Relaxed structures from a DFT study of these cases:
- atomic O on the Ru(10-10) surface; 1.4 O atoms/nm²
- subsurface interstitial O under the Ru(10-10) surface; 1.4 O atoms/nm²
- inward diffusion of O at the Ru(10-10) surface; 1.4 O atoms/nm²
- outward diffusion of O at the Ru(10-10) surface; 1.4 O atoms/nm²
- the transition state for diffusion of O into the Ru(10-10) surface; 1.4 O atoms/nm²

They can include metastable forms, forms that only their symmetry keeps from distorting, and reference structures, such as a clean host or a free molecule. Many lattices were held, and may come from another functional. Learned potentials proposed many of the starting structures, and made any amorphous part.

A slab (1 O and 60 Ru atoms), relaxed in rev-vdW-DF2 with the first 18 atoms held:
61
Lattice="8.127 0 0 0 8.5463 0 0 0 23.7" pbc="T T F"
Ru 1.355 1.068 5.5
Ru 4.064 1.068 5.5
Ru 6.772 1.068 5.5
Ru 1.355 5.341 5.5
Ru 4.064 5.341 5.5
Ru 6.772 5.341 5.5
Ru 0 3.205 6.282
Ru 2.709 3.205 6.282
Ru 5.418 3.205 6.282
Ru 0 7.478 6.282
Ru 2.709 7.478 6.282
Ru 5.418 7.478 6.282
Ru 0 1.068 7.846
Ru 2.709 1.068 7.846
Ru 5.418 1.068 7.846
Ru 0 5.341 7.846
Ru 2.709 5.341 7.846
Ru 5.418 5.341 7.846
Ru 1.355 3.203 8.596
Ru 4.063 3.204 8.595
Ru 6.772 3.203 8.595
Ru 1.355 7.477 8.596
Ru 4.063 7.479 8.594
Ru 6.772 7.477 8.596
Ru 1.353 1.068 10.18
Ru 4.063 1.068 10.182
Ru 6.774 1.068 10.18
Ru 1.355 5.341 10.179
Ru 4.063 5.335 10.179
Ru 6.771 5.341 10.18
Ru 0 3.202 10.949
Ru 0 7.48 10.946
Ru 2.709 3.202 10.956
Ru 5.417 3.202 10.956
Ru 2.709 7.479 10.956
Ru 5.418 7.479 10.956
Ru 0 1.067 12.541
Ru 0 5.341 12.534
Ru 2.706 5.342 12.538
Ru 5.42 5.342 12.538
Ru 2.712 1.061 12.553
Ru 5.414 1.061 12.554
Ru 1.353 3.213 13.301
Ru 4.063 3.18 13.306
Ru 6.772 3.214 13.301
Ru 1.361 7.478 13.309
Ru 4.063 7.464 13.283
Ru 6.767 7.478 13.309
Ru 4.064 5.316 14.834
Ru 1.334 1.086 14.853
Ru 4.063 1.065 14.884
Ru 6.793 1.086 14.854
Ru 1.343 5.351 14.86
Ru 6.785 5.351 14.86
Ru 0 3.19 15.544
Ru 2.688 3.226 15.545
Ru 5.438 3.227 15.545
Ru 0 7.481 15.545
Ru 2.715 7.446 15.59
Ru 5.412 7.445 15.59
O 4.063 8.533 16.62

A slab (1 O and 60 Ru atoms), relaxed in rev-vdW-DF2 with the first 18 atoms held:
61
Lattice="8.127 0 0 0 8.5463 0 0 0 23.7" pbc="T T F"
Ru 1.355 1.068 5.5
Ru 4.064 1.068 5.5
Ru 6.772 1.068 5.5
Ru 1.355 5.341 5.5
Ru 4.064 5.341 5.5
Ru 6.772 5.341 5.5
Ru 0 3.205 6.282
Ru 2.709 3.205 6.282
Ru 5.418 3.205 6.282
Ru 0 7.478 6.282
Ru 2.709 7.478 6.282
Ru 5.418 7.478 6.282
Ru 0 1.068 7.846
Ru 2.709 1.068 7.846
Ru 5.418 1.068 7.846
Ru 0 5.341 7.846
Ru 2.709 5.341 7.846
Ru 5.418 5.341 7.846
Ru 1.355 3.205 8.597
Ru 4.064 3.205 8.594
Ru 6.772 3.205 8.597
Ru 1.355 7.478 8.595
Ru 4.063 7.478 8.596
Ru 6.772 7.478 8.595
Ru 1.357 1.068 10.178
Ru 4.064 1.067 10.18
Ru 6.772 1.068 10.178
Ru 1.356 5.342 10.178
Ru 4.064 5.343 10.18
Ru 6.772 5.342 10.178
Ru 0.001 3.205 10.947
Ru 0 7.478 10.949
Ru 2.713 3.205 10.961
Ru 5.416 3.205 10.961
Ru 2.709 7.478 10.954
Ru 5.42 7.479 10.953
Ru 0.001 1.066 12.54
Ru 2.712 1.077 12.543
Ru 5.418 1.077 12.544
Ru 0.001 5.344 12.541
Ru 2.712 5.334 12.544
Ru 5.418 5.334 12.544
Ru 1.344 3.205 13.279
Ru 4.065 3.205 13.308
Ru 6.785 3.205 13.279
Ru 1.351 7.478 13.312
Ru 4.065 7.478 13.296
Ru 6.778 7.478 13.312
Ru 4.065 1.054 14.835
Ru 4.065 5.356 14.836
Ru 1.365 1.107 14.862
Ru 6.765 1.107 14.862
Ru 1.365 5.303 14.862
Ru 6.765 5.304 14.863
Ru 0.001 7.479 15.524
Ru 2.705 7.478 15.516
Ru 5.424 7.479 15.517
Ru 0.001 3.205 15.564
Ru 2.696 3.205 15.695
Ru 5.432 3.205 15.696
O 4.064 3.205 17.021

A slab (1 O and 60 Ru atoms), relaxed in rev-vdW-DF2 with the first 18 atoms held:
61
Lattice="8.127 0 0 0 8.5463 0 0 0 23.7" pbc="T T F"
Ru 1.355 1.068 5.5
Ru 4.064 1.068 5.5
Ru 6.772 1.068 5.5
Ru 1.355 5.341 5.5
Ru 4.064 5.341 5.5
Ru 6.772 5.341 5.5
Ru 0 3.205 6.282
Ru 2.709 3.205 6.282
Ru 5.418 3.205 6.282
Ru 0 7.478 6.282
Ru 2.709 7.478 6.282
Ru 5.418 7.478 6.282
Ru 0 1.068 7.846
Ru 2.709 1.068 7.846
Ru 5.418 1.068 7.846
Ru 0 5.341 7.846
Ru 2.709 5.341 7.846
Ru 5.418 5.341 7.846
Ru 1.359 3.223 8.614
Ru 4.063 3.205 8.621
Ru 6.768 3.223 8.614
Ru 1.36 7.466 8.566
Ru 4.063 7.462 8.615
Ru 6.767 7.466 8.566
Ru 1.508 0.943 10.122
Ru 6.619 0.943 10.122
Ru 4.063 1.08 10.237
Ru 4.064 5.34 10.212
Ru 1.413 5.423 10.17
Ru 6.714 5.423 10.17
O 0 1.702 11.022
Ru 2.715 3.228 10.976
Ru 5.412 3.228 10.976
Ru 0 3.582 10.991
Ru 0 7.458 11.012
Ru 2.738 7.463 11.026
Ru 5.389 7.463 11.026
Ru 2.7 1.074 12.595
Ru 5.427 1.074 12.595
Ru 2.714 5.334 12.597
Ru 5.413 5.334 12.597
Ru 0 5.411 12.674
Ru 0 0.963 12.803
Ru 1.351 3.221 13.374
Ru 4.063 3.198 13.356
Ru 6.776 3.221 13.374
Ru 1.39 7.459 13.413
Ru 4.063 7.472 13.368
Ru 6.736 7.459 13.413
Ru 4.064 1.058 14.934
Ru 1.361 5.341 14.944
Ru 4.063 5.338 14.923
Ru 6.766 5.341 14.944
Ru 1.37 1.062 14.962
Ru 6.757 1.061 14.962
Ru 0 3.201 15.608
Ru 2.725 3.204 15.597
Ru 5.403 3.204 15.597
Ru 0 7.455 15.646
Ru 2.721 7.472 15.64
Ru 5.405 7.471 15.64

A slab (1 O and 60 Ru atoms), relaxed in rev-vdW-DF2 with the first 18 atoms held:
61
Lattice="8.127 0 0 0 8.5463 0 0 0 23.7" pbc="T T F"
Ru 1.355 1.068 5.5
Ru 4.064 1.068 5.5
Ru 6.772 1.068 5.5
Ru 1.355 5.341 5.5
Ru 4.064 5.341 5.5
Ru 6.772 5.341 5.5
Ru 0 3.205 6.282
Ru 2.709 3.205 6.282
Ru 5.418 3.205 6.282
Ru 0 7.478 6.282
Ru 2.709 7.478 6.282
Ru 5.418 7.478 6.282
Ru 0 1.068 7.846
Ru 2.709 1.068 7.846
Ru 5.418 1.068 7.846
Ru 0 5.341 7.846
Ru 2.709 5.341 7.846
Ru 5.418 5.341 7.846
Ru 1.355 3.203 8.618
Ru 4.063 3.203 8.618
Ru 6.772 3.186 8.556
Ru 1.361 7.483 8.601
Ru 4.057 7.483 8.601
Ru 6.772 7.495 8.587
Ru 6.773 5.383 10.041
Ru 1.361 1.042 10.197
Ru 4.057 1.042 10.197
Ru 6.773 1.054 10.192
Ru 1.381 5.365 10.189
Ru 4.038 5.365 10.189
Ru 0.111 3.154 10.907
Ru 5.307 3.154 10.907
Ru 2.709 3.211 10.97
Ru 0.001 7.482 10.987
Ru 2.709 7.484 10.989
Ru 5.417 7.482 10.987
O 6.772 4.314 11.797
Ru 2.709 1.072 12.574
Ru 5.42 1.075 12.586
Ru 8.126 1.075 12.586
Ru 2.709 5.355 12.609
Ru 0.126 5.404 12.685
Ru 5.292 5.405 12.685
Ru 1.383 3.191 13.378
Ru 4.037 3.191 13.379
Ru 1.36 7.52 13.364
Ru 4.058 7.52 13.365
Ru 6.773 7.497 13.358
Ru 6.773 3.158 13.529
Ru 6.774 1.03 14.926
Ru 1.357 1.075 14.927
Ru 4.062 1.074 14.927
Ru 1.358 5.363 14.932
Ru 4.062 5.363 14.932
Ru 6.773 5.387 14.977
Ru 0.016 3.223 15.63
Ru 2.71 3.207 15.612
Ru 5.404 3.223 15.63
Ru 0.007 7.497 15.63
Ru 2.71 7.519 15.622
Ru 5.412 7.498 15.63

A slab (1 O and 60 Ru atoms), relaxed in rev-vdW-DF2 with the first 18 atoms held:
61
Lattice="8.127 0 0 0 8.5463 0 0 0 23.7" pbc="T T F"
Ru 1.355 1.068 5.5
Ru 4.064 1.068 5.5
Ru 6.772 1.068 5.5
Ru 1.355 5.341 5.5
Ru 4.064 5.341 5.5
Ru 6.772 5.341 5.5
Ru 0 3.205 6.282
Ru 2.709 3.205 6.282
Ru 5.418 3.205 6.282
Ru 0 7.478 6.282
Ru 2.709 7.478 6.282
Ru 5.418 7.478 6.282
Ru 0 1.068 7.846
Ru 2.709 1.068 7.846
Ru 5.418 1.068 7.846
Ru 0 5.341 7.846
Ru 2.709 5.341 7.846
Ru 5.418 5.341 7.846
Ru 1.354 3.207 8.608
Ru 4.059 3.206 8.595
Ru 6.777 3.206 8.595
Ru 1.355 7.472 8.606
Ru 4.048 7.473 8.592
Ru 6.788 7.473 8.592
Ru 1.354 1.071 10.197
Ru 4.028 1.084 10.167
Ru 6.807 1.084 10.167
Ru 1.354 5.336 10.203
Ru 4.065 5.317 10.188
Ru 6.771 5.317 10.188
Ru 5.418 7.59 10.769
Ru 5.418 3.134 10.914
Ru 0.008 3.207 10.978
Ru 2.701 3.208 10.978
Ru 0.002 7.463 10.985
Ru 2.707 7.463 10.985
O 5.417 6.866 12.536
Ru 0.029 1.077 12.563
Ru 2.678 1.077 12.563
Ru 5.417 1.073 12.569
Ru 5.417 4.974 12.584
Ru 2.71 5.313 12.585
Ru 8.125 5.313 12.585
Ru 1.353 7.461 13.326
Ru 4 3.112 13.393
Ru 6.834 3.113 13.393
Ru 1.354 3.2 13.353
Ru 3.897 7.593 13.462
Ru 6.937 7.593 13.461
Ru 1.354 1.076 14.93
Ru 1.354 5.335 14.917
Ru 4.066 5.315 14.895
Ru 6.769 5.315 14.895
Ru 4.066 1.087 14.987
Ru 6.768 1.088 14.987
Ru 0.012 3.21 15.624
Ru 2.696 3.21 15.624
Ru 5.417 3.193 15.622
Ru 5.417 7.444 15.617
Ru 0 7.472 15.637
Ru 2.706 7.472 15.638

A slab (1 O and 60 Ru atoms), relaxed in rev-vdW-DF2 with the first 18 atoms held:
61
Lattice="8.127 0 0 0 8.5463 0 0 0 23.7" pbc="T T F"
Ru 1.355 1.068 5.5
Ru 4.064 1.068 5.5
Ru 6.772 1.068 5.5
Ru 1.355 5.341 5.5
Ru 4.064 5.341 5.5
Ru 6.772 5.341 5.5
Ru 0 3.205 6.282
Ru 2.709 3.205 6.282
Ru 5.418 3.205 6.282
Ru 0 7.478 6.282
Ru 2.709 7.478 6.282
Ru 5.418 7.478 6.282
Ru 0 1.068 7.846
Ru 2.709 1.068 7.846
Ru 5.418 1.068 7.846
Ru 0 5.341 7.846
Ru 2.709 5.341 7.846
Ru 5.418 5.341 7.846
Ru 1.352 3.206 8.6
Ru 4.063 3.204 8.595
Ru 6.775 3.206 8.6
Ru 1.353 7.477 8.603
Ru 4.063 7.478 8.596
Ru 6.774 7.477 8.603
Ru 1.354 1.068 10.185
Ru 4.063 1.065 10.178
Ru 6.773 1.068 10.185
Ru 1.354 5.344 10.192
Ru 4.063 5.339 10.165
Ru 6.772 5.344 10.192
Ru 2.705 3.199 10.948
Ru 5.422 3.199 10.948
Ru 2.708 7.483 10.948
Ru 5.419 7.483 10.949
Ru 0 3.203 10.958
Ru 0 7.482 10.962
Ru -0.001 1.073 12.546
Ru 2.706 1.068 12.548
Ru 5.419 1.069 12.548
Ru 2.67 5.325 12.515
Ru 5.456 5.325 12.515
Ru 0 5.349 12.56
Ru 1.343 3.197 13.331
Ru 4.062 3.16 13.303
Ru 6.782 3.197 13.331
Ru 1.339 7.501 13.337
Ru 4.063 7.513 13.335
Ru 6.787 7.501 13.337
O 4.063 5.552 13.979
Ru 1.342 1.088 14.901
Ru 4.063 1.077 14.851
Ru 6.784 1.088 14.902
Ru 1.329 5.356 14.907
Ru 6.797 5.356 14.907
Ru 2.713 3.195 15.535
Ru 5.413 3.194 15.535
Ru -0.001 3.2 15.566
Ru 0 7.512 15.572
Ru 2.675 7.538 15.576
Ru 5.451 7.538 15.576
Ru 4.063 5.373 15.883

A slab (1 O and 60 Ru atoms), relaxed in rev-vdW-DF2 with the first 18 atoms held:
61
Lattice="8.127 0 0 0 8.5463 0 0 0 23.7" pbc="T T F"
Ru 1.355 1.068 5.5
Ru 4.064 1.068 5.5
Ru 6.772 1.068 5.5
Ru 1.355 5.341 5.5
Ru 4.064 5.341 5.5
Ru 6.772 5.341 5.5
Ru 0 3.205 6.282
Ru 2.709 3.205 6.282
Ru 5.418 3.205 6.282
Ru 0 7.478 6.282
Ru 2.709 7.478 6.282
Ru 5.418 7.478 6.282
Ru 0 1.068 7.846
Ru 2.709 1.068 7.846
Ru 5.418 1.068 7.846
Ru 0 5.341 7.846
Ru 2.709 5.341 7.846
Ru 5.418 5.341 7.846
Ru 1.354 3.202 8.593
Ru 4.063 3.205 8.597
Ru 6.773 3.205 8.597
Ru 1.354 7.48 8.594
Ru 4.063 7.477 8.598
Ru 6.772 7.477 8.597
Ru 1.354 1.067 10.187
Ru 4.065 1.067 10.18
Ru 6.771 1.067 10.18
Ru 1.354 5.34 10.167
Ru 4.066 5.341 10.186
Ru 6.77 5.341 10.186
Ru 2.712 3.204 10.952
Ru 5.418 3.203 10.96
Ru 8.124 3.204 10.952
Ru 2.712 7.477 10.954
Ru 5.418 7.477 10.96
Ru 8.124 7.477 10.954
Ru 2.719 1.065 12.542
Ru 8.118 1.065 12.542
Ru 0.009 5.339 12.533
Ru 2.7 5.339 12.532
Ru 5.418 5.342 12.536
Ru 5.418 1.069 12.554
Ru 1.355 3.202 13.299
Ru 4.054 3.212 13.31
Ru 6.781 3.212 13.31
Ru 1.354 7.478 13.301
Ru 4.054 7.466 13.316
Ru 6.782 7.466 13.316
Ru 1.355 1.066 14.857
Ru 4.087 1.067 14.863
Ru 6.749 1.067 14.863
Ru 1.355 5.34 14.854
Ru 4.058 5.346 14.879
Ru 6.778 5.346 14.879
Ru 0.034 3.17 15.543
Ru 2.675 3.17 15.544
Ru 0.028 7.502 15.548
Ru 2.681 7.502 15.548
Ru 5.418 3.235 15.568
Ru 5.418 7.471 15.583
O 5.418 5.226 16.407

A slab (1 O and 60 Ru atoms), relaxed in rev-vdW-DF2 with the first 18 atoms held:
61
Lattice="8.127 0 0 0 8.5463 0 0 0 23.7" pbc="T T F"
Ru 1.355 1.068 5.5
Ru 4.064 1.068 5.5
Ru 6.772 1.068 5.5
Ru 1.355 5.341 5.5
Ru 4.064 5.341 5.5
Ru 6.772 5.341 5.5
Ru 0 3.205 6.282
Ru 2.709 3.205 6.282
Ru 5.418 3.205 6.282
Ru 0 7.478 6.282
Ru 2.709 7.478 6.282
Ru 5.418 7.478 6.282
Ru 0 1.068 7.846
Ru 2.709 1.068 7.846
Ru 5.418 1.068 7.846
Ru 0 5.341 7.846
Ru 2.709 5.341 7.846
Ru 5.418 5.341 7.846
Ru 1.354 3.201 8.602
Ru 4.062 3.202 8.602
Ru 6.774 3.202 8.602
Ru 1.354 7.483 8.592
Ru 4.06 7.48 8.591
Ru 6.776 7.48 8.591
Ru 1.355 1.079 10.204
Ru 4.072 1.069 10.206
Ru 6.764 1.069 10.206
Ru 1.354 5.336 10.18
Ru 4.062 5.334 10.179
Ru 6.774 5.334 10.179
Ru 0.004 7.481 10.94
Ru 2.706 7.48 10.939
Ru 5.418 7.457 10.92
Ru 0 3.209 10.97
Ru 2.709 3.209 10.97
Ru 5.418 3.204 10.974
Ru 5.418 1.048 12.474
Ru 2.713 5.336 12.532
Ru 5.418 5.322 12.532
Ru 8.123 5.336 12.533
Ru 0.007 1.096 12.556
Ru 2.702 1.096 12.557
Ru 4.018 7.427 13.254
Ru 6.817 7.428 13.254
Ru 1.354 7.491 13.279
Ru 1.354 3.237 13.352
Ru 4.057 3.212 13.362
Ru 6.778 3.212 13.362
O 5.417 0.693 14.502
Ru 1.354 5.379 14.84
Ru 1.353 1.029 14.864
Ru 4.058 5.415 14.872
Ru 6.777 5.415 14.872
Ru 3.741 1.305 15.222
Ru 7.093 1.305 15.223
Ru 0.005 7.496 15.526
Ru 2.703 7.497 15.527
Ru 5.417 7.519 15.466
Ru 5.418 3.381 15.619
Ru 2.71 3.43 15.669
Ru 8.125 3.43 15.668

A slab (1 O and 60 Ru atoms), relaxed in rev-vdW-DF2 with the first 18 atoms held:
61
Lattice="8.127 0 0 0 8.5463 0 0 0 23.7" pbc="T T F"
Ru 1.355 1.068 5.5
Ru 4.064 1.068 5.5
Ru 6.772 1.068 5.5
Ru 1.355 5.341 5.5
Ru 4.064 5.341 5.5
Ru 6.772 5.341 5.5
Ru 0 3.205 6.282
Ru 2.709 3.205 6.282
Ru 5.418 3.205 6.282
Ru 0 7.478 6.282
Ru 2.709 7.478 6.282
Ru 5.418 7.478 6.282
Ru 0 1.068 7.846
Ru 2.709 1.068 7.846
Ru 5.418 1.068 7.846
Ru 0 5.341 7.846
Ru 2.709 5.341 7.846
Ru 5.418 5.341 7.846
Ru 1.354 3.207 8.594
Ru 4.063 3.204 8.597
Ru 6.772 3.204 8.597
Ru 1.354 7.476 8.592
Ru 4.063 7.479 8.597
Ru 6.772 7.479 8.597
Ru 1.354 1.068 10.168
Ru 4.066 1.068 10.186
Ru 6.77 1.068 10.186
Ru 1.354 5.341 10.186
Ru 4.065 5.341 10.18
Ru 6.771 5.341 10.18
Ru 2.712 3.204 10.955
Ru 5.418 3.204 10.96
Ru 8.124 3.204 10.955
Ru 2.711 7.477 10.951
Ru 5.418 7.476 10.96
Ru 8.124 7.477 10.951
Ru 0.008 1.065 12.534
Ru 2.7 1.065 12.533
Ru 5.418 1.07 12.537
Ru 2.717 5.338 12.541
Ru 8.117 5.338 12.541
Ru 5.417 5.341 12.553
Ru 1.354 3.204 13.301
Ru 4.053 3.193 13.315
Ru 6.782 3.193 13.316
Ru 1.354 7.476 13.299
Ru 4.054 7.486 13.308
Ru 6.781 7.486 13.308
Ru 1.354 1.068 14.855
Ru 4.06 1.075 14.881
Ru 6.774 1.076 14.882
Ru 1.353 5.337 14.857
Ru 4.083 5.338 14.861
Ru 6.75 5.338 14.861
Ru 2.68 3.224 15.55
Ru 0.034 7.441 15.541
Ru 2.674 7.44 15.541
Ru 0.027 3.225 15.55
Ru 5.417 3.213 15.583
Ru 5.417 7.504 15.558
O 5.417 0.896 16.41

A slab (1 O and 60 Ru atoms), relaxed in rev-vdW-DF2 with the first 18 atoms held:
61
Lattice="8.127 0 0 0 8.5463 0 0 0 23.7" pbc="T T F"
Ru 1.355 1.068 5.5
Ru 4.064 1.068 5.5
Ru 6.772 1.068 5.5
Ru 1.355 5.341 5.5
Ru 4.064 5.341 5.5
Ru 6.772 5.341 5.5
Ru 0 3.205 6.282
Ru 2.709 3.205 6.282
Ru 5.418 3.205 6.282
Ru 0 7.478 6.282
Ru 2.709 7.478 6.282
Ru 5.418 7.478 6.282
Ru 0 1.068 7.846
Ru 2.709 1.068 7.846
Ru 5.418 1.068 7.846
Ru 0 5.341 7.846
Ru 2.709 5.341 7.846
Ru 5.418 5.341 7.846
Ru 1.358 3.201 8.597
Ru 4.06 3.201 8.597
Ru 6.772 3.196 8.601
Ru 1.358 7.477 8.606
Ru 4.06 7.477 8.606
Ru 6.772 7.485 8.56
Ru 6.773 5.297 10.118
Ru 1.362 1.096 10.194
Ru 4.056 1.097 10.193
Ru 6.772 1.075 10.193
Ru 1.376 5.313 10.183
Ru 4.042 5.313 10.183
Ru 0.154 7.524 10.882
Ru 5.264 7.524 10.882
Ru 0.004 3.195 10.979
Ru 2.709 3.206 10.99
Ru 5.414 3.195 10.979
Ru 2.709 7.468 10.976
O 6.772 6.743 11.89
Ru 2.709 1.074 12.579
Ru 5.42 1.065 12.59
Ru 8.126 1.065 12.591
Ru 0.054 5.284 12.624
Ru 2.709 5.338 12.593
Ru 5.364 5.284 12.624
Ru 1.352 3.188 13.354
Ru 4.066 3.188 13.354
Ru 6.773 3.195 13.359
Ru 1.368 7.494 13.389
Ru 4.05 7.495 13.389
Ru 6.773 7.572 13.657
Ru 1.36 1.076 14.923
Ru 4.059 1.076 14.923
Ru 1.356 5.34 14.916
Ru 4.062 5.34 14.916
Ru 6.773 1.148 14.959
Ru 6.773 5.312 14.964
Ru 0.019 3.209 15.623
Ru 2.71 3.195 15.603
Ru 5.4 3.21 15.623
Ru 2.709 7.482 15.615
Ru 0.043 7.465 15.687
Ru 5.376 7.465 15.687
